Relaxed structures: P63mc GaN(10-10) on R-3m CuInO2(01-12)

4 cells of GaN(10-10) on 3 of CuInO2(01-12), with [1-210] along [01-1-1]; the film is strained by −4.3% and −4.5% in the plane and +3.1% along its normal. The learned potential PET-MAD placed the film on the substrate, for up to three pairs of terminations. DFT then relaxed up to 6 Å on each side of the interface, with the rest of the substrate held and the rest of the film rigid, and the same atoms of each slab alone.

The interface (27 Cu, 56 Ga, 27 In, 56 N and 54 O atoms), relaxed in r2SCAN+rVV10:
220
Lattice="0 6.0915 0 -9.8979 0 0 0 0 56" pbc="T T F"
O -6.599 0.641 6.705
O -3.299 0.641 6.705
O 0 0.641 6.705
In -8.248 1.771 7.306
In -4.949 1.771 7.306
In -1.65 1.771 7.306
Cu -6.598 5.005 7.302
Cu -3.299 5.005 7.302
Cu 0 5.005 7.302
O -6.598 3.211 7.729
O -3.299 3.211 7.729
O 0.001 3.211 7.729
O -8.248 1.597 9.454
O -4.949 1.597 9.454
O -1.65 1.597 9.454
In -6.599 2.924 9.917
In -3.3 2.924 9.917
In 0 2.924 9.917
Cu -8.246 5.954 10.017
Cu -4.947 5.954 10.017
Cu -1.647 5.954 10.017
O -8.248 4.205 10.511
O -4.949 4.205 10.511
O -1.65 4.205 10.511
O -6.599 2.47 12.064
O -3.299 2.47 12.064
O 0 2.47 12.064
Cu -6.599 0.731 12.637
Cu -3.299 0.731 12.637
Cu 0 0.731 12.637
In -8.248 3.776 12.637
In -4.949 3.776 12.637
In -1.65 3.776 12.637
O -6.599 5.083 13.21
O -3.299 5.083 13.21
O 0 5.083 13.21
O -8.248 3.364 14.778
O -4.949 3.364 14.778
O -1.65 3.364 14.778
Cu -8.248 1.624 15.351
Cu -4.949 1.624 15.351
Cu -1.65 1.624 15.351
In -6.599 4.67 15.351
In -3.299 4.67 15.351
In 0 4.67 15.351
O -8.248 5.976 15.924
O -4.949 5.976 15.924
O -1.65 5.976 15.924
O -6.599 4.257 17.492
O -3.299 4.257 17.492
O 0 4.257 17.492
Cu -6.599 2.518 18.065
Cu -3.299 2.518 18.065
Cu 0 2.518 18.065
In -8.248 5.563 18.065
In -4.949 5.563 18.065
In -1.65 5.563 18.065
O -6.599 0.778 18.637
O -3.299 0.778 18.637
O 0 0.778 18.637
O -8.248 5.151 20.206
O -4.949 5.151 20.206
O -1.65 5.151 20.206
In -6.599 0.365 20.779
In -3.299 0.365 20.779
In 0 0.365 20.779
Cu -8.248 3.411 20.779
Cu -4.949 3.411 20.779
Cu -1.65 3.411 20.779
O -8.248 1.672 21.351
O -4.949 1.672 21.351
O -1.65 1.672 21.351
O -6.599 6.044 22.92
O -3.299 6.044 22.92
O 0 6.044 22.92
In -8.248 1.259 23.493
In -4.949 1.259 23.493
In -1.65 1.259 23.493
Cu -6.599 4.304 23.493
Cu -3.299 4.304 23.493
Cu 0 4.304 23.493
O -6.599 2.565 24.066
O -3.299 2.565 24.066
O 0 2.565 24.066
O -4.896 0.846 25.619
O -8.293 0.866 25.622
O -1.638 0.862 25.696
Cu -8.303 5.183 25.919
Cu -4.874 5.163 25.944
In -6.585 2.071 26.167
In -0.033 2.193 26.237
In -3.255 2.152 26.253
Cu -1.653 5.222 26.302
O -8.275 3.455 26.439
O -4.88 3.437 26.487
O -1.658 3.518 26.962
O -6.566 5.023 28.206
O -6.583 2.063 28.314
O -3.363 1.967 28.514
O -9.77 2.052 28.471
In -8.049 3.55 28.538
In -5.099 3.546 28.591
Cu -9.491 0.32 28.974
Cu -3.5 0.245 29.124
In -1.664 3.226 29.163
Cu -6.522 0.286 29.484
O -9.478 4.641 29.497
O -3.564 4.523 29.604
N -6.232 3.921 31.116
N -6.296 0.887 31.245
N -1.369 0.885 31.19
Ga -4.437 0.903 31.349
N -1.403 3.839 31.255
Ga -9.441 4.043 31.336
Ga -9.416 0.918 31.363
Ga -4.363 4.025 31.36
Ga -6.824 2.454 32.138
N -3.807 2.438 32.239
N -8.738 2.482 32.175
Ga -6.827 5.411 32.166
Ga -1.907 5.455 32.158
Ga -1.908 2.339 32.264
N -8.735 5.501 32.287
N -3.793 5.519 32.332
N -6.3 2.414 34.034
N -1.331 5.445 34.041
Ga -9.313 2.431 34.074
Ga -4.402 2.422 34.095
N -1.316 2.403 34.088
Ga -9.33 5.473 34.117
N -6.287 5.451 34.053
Ga -4.391 5.474 34.14
Ga -6.847 0.89 35.046
N -8.751 0.912 35.08
N -3.801 0.912 35.093
Ga -1.894 0.874 35.06
N -8.75 3.942 35.082
Ga -6.846 3.934 35.056
N -3.802 3.935 35.086
Ga -1.896 3.935 35.059
Ga -9.325 0.89 36.918
N -6.282 0.893 36.899
Ga -4.376 0.89 36.918
N -1.333 0.893 36.899
Ga -9.325 3.936 36.918
N -6.282 3.939 36.899
Ga -4.376 3.936 36.918
N -1.333 3.939 36.899
N -8.756 2.414 37.919
Ga -6.85 2.415 37.9
N -3.807 2.414 37.919
Ga -1.901 2.415 37.9
N -8.756 5.46 37.919
Ga -6.85 5.461 37.9
N -3.807 5.46 37.919
Ga -1.901 5.461 37.9
N -6.282 2.416 39.739
N -1.333 2.416 39.739
N -6.282 5.462 39.739
N -1.333 5.462 39.739
Ga -9.325 2.413 39.759
Ga -4.376 2.413 39.759
Ga -9.325 5.459 39.759
Ga -4.376 5.459 39.759
Ga -6.85 0.892 40.74
Ga -1.901 0.892 40.74
Ga -6.85 3.938 40.74
Ga -1.901 3.938 40.74
N -8.756 0.891 40.759
N -3.807 0.891 40.759
N -8.756 3.937 40.759
N -3.807 3.937 40.759
Ga -9.325 0.89 42.599
N -6.282 0.893 42.58
Ga -4.376 0.89 42.599
N -1.333 0.893 42.58
Ga -9.325 3.936 42.599
N -6.282 3.939 42.58
Ga -4.376 3.936 42.599
N -1.333 3.939 42.58
N -8.756 2.414 43.6
Ga -6.85 2.415 43.58
N -3.807 2.414 43.6
Ga -1.901 2.415 43.58
N -8.756 5.46 43.6
Ga -6.85 5.461 43.58
N -3.807 5.46 43.6
Ga -1.901 5.461 43.58
Ga -9.315 2.413 45.449
N -6.273 2.413 45.411
Ga -4.366 2.413 45.449
N -1.324 2.413 45.411
Ga -9.315 5.458 45.449
N -6.273 5.458 45.411
Ga -4.366 5.458 45.449
N -1.324 5.458 45.411
N -8.764 0.889 46.45
Ga -6.867 0.89 46.37
N -3.815 0.889 46.45
Ga -1.919 0.89 46.37
N -8.764 3.935 46.45
Ga -6.867 3.936 46.37
N -3.815 3.935 46.45
Ga -1.919 3.936 46.37
N -6.262 0.889 48.242
N -1.313 0.889 48.242
N -6.262 3.934 48.242
N -1.313 3.934 48.242
Ga -9.317 0.888 48.359
Ga -4.368 0.888 48.359
Ga -9.317 3.934 48.359
Ga -4.368 3.934 48.359
Ga -7.022 2.412 49.002
Ga -2.073 2.412 49.002
Ga -7.022 5.458 49.002
Ga -2.073 5.458 49.002
N -8.795 2.411 49.321
N -3.846 2.411 49.321
N -8.795 5.457 49.321
N -3.846 5.457 49.321

The strained slab of P63mc GaN(10-10) alone (56 Ga and 56 N atoms), relaxed in r2SCAN+rVV10:
112
Lattice="0 6.0915 0 -9.8979 0 0 0 0 32" pbc="T T F"
N -6.288 0.907 6.933
N -1.339 0.907 6.933
N -6.288 3.953 6.933
N -1.339 3.953 6.933
Ga -9.46 0.907 7.23
Ga -4.511 0.907 7.23
Ga -9.46 3.953 7.23
Ga -4.511 3.953 7.23
Ga -6.813 2.43 7.881
Ga -1.864 2.43 7.881
Ga -6.813 5.476 7.881
Ga -1.864 5.476 7.881
N -8.707 2.43 8.004
N -3.758 2.43 8.004
N -8.707 5.476 8.004
N -3.758 5.476 8.004
N -6.26 2.431 9.8
N -1.311 2.431 9.8
N -6.26 5.477 9.8
N -1.311 5.477 9.8
Ga -9.315 2.43 9.875
Ga -4.366 2.43 9.875
Ga -9.315 5.476 9.875
Ga -4.366 5.476 9.875
N -8.721 0.908 10.836
Ga -6.814 0.908 10.797
N -3.772 0.908 10.836
Ga -1.865 0.908 10.797
N -8.721 3.953 10.836
Ga -6.814 3.954 10.797
N -3.772 3.953 10.836
Ga -1.865 3.954 10.797
N -6.255 0.91 12.649
N -1.306 0.91 12.649
N -6.255 3.956 12.649
N -1.306 3.956 12.649
Ga -9.298 0.908 12.669
Ga -4.349 0.908 12.669
Ga -9.298 3.953 12.669
Ga -4.349 3.953 12.669
N -8.73 2.432 13.669
Ga -6.823 2.433 13.65
N -3.781 2.432 13.669
Ga -1.875 2.433 13.65
N -8.73 5.477 13.669
Ga -6.823 5.478 13.65
N -3.781 5.477 13.669
Ga -1.875 5.478 13.65
Ga -9.298 2.431 15.509
N -6.255 2.433 15.49
Ga -4.349 2.431 15.509
N -1.306 2.433 15.49
Ga -9.298 5.476 15.509
N -6.255 5.479 15.49
Ga -4.349 5.476 15.509
N -1.306 5.479 15.49
N -8.73 0.909 16.51
Ga -6.823 0.91 16.491
N -3.781 0.909 16.51
Ga -1.875 0.91 16.491
N -8.73 3.954 16.51
Ga -6.823 3.956 16.491
N -3.781 3.954 16.51
Ga -1.875 3.956 16.491
Ga -9.298 0.908 18.349
N -6.255 0.91 18.33
Ga -4.349 0.908 18.349
N -1.306 0.91 18.33
Ga -9.298 3.953 18.349
N -6.255 3.956 18.33
Ga -4.349 3.953 18.349
N -1.306 3.956 18.33
N -8.73 2.432 19.35
Ga -6.823 2.433 19.331
N -3.781 2.432 19.35
Ga -1.875 2.433 19.331
N -8.73 5.477 19.35
Ga -6.823 5.478 19.331
N -3.781 5.477 19.35
Ga -1.875 5.478 19.331
Ga -9.288 2.43 21.199
N -6.247 2.43 21.162
Ga -4.34 2.43 21.199
N -1.298 2.43 21.162
Ga -9.288 5.476 21.199
N -6.247 5.476 21.162
Ga -4.34 5.476 21.199
N -1.298 5.476 21.162
Ga -6.841 0.907 22.121
Ga -1.892 0.907 22.121
Ga -6.841 3.953 22.121
Ga -1.892 3.953 22.121
N -8.738 0.907 22.2
N -3.789 0.907 22.2
N -8.738 3.953 22.2
N -3.789 3.953 22.2
N -6.235 0.906 23.992
N -1.286 0.906 23.992
N -6.235 3.952 23.992
N -1.286 3.952 23.992
Ga -9.291 0.906 24.109
Ga -4.342 0.906 24.109
Ga -9.291 3.951 24.109
Ga -4.342 3.951 24.109
Ga -6.996 2.429 24.752
Ga -2.047 2.429 24.752
Ga -6.996 5.475 24.752
Ga -2.047 5.475 24.752
N -8.769 2.428 25.071
N -3.82 2.428 25.071
N -8.769 5.474 25.071
N -3.82 5.474 25.071
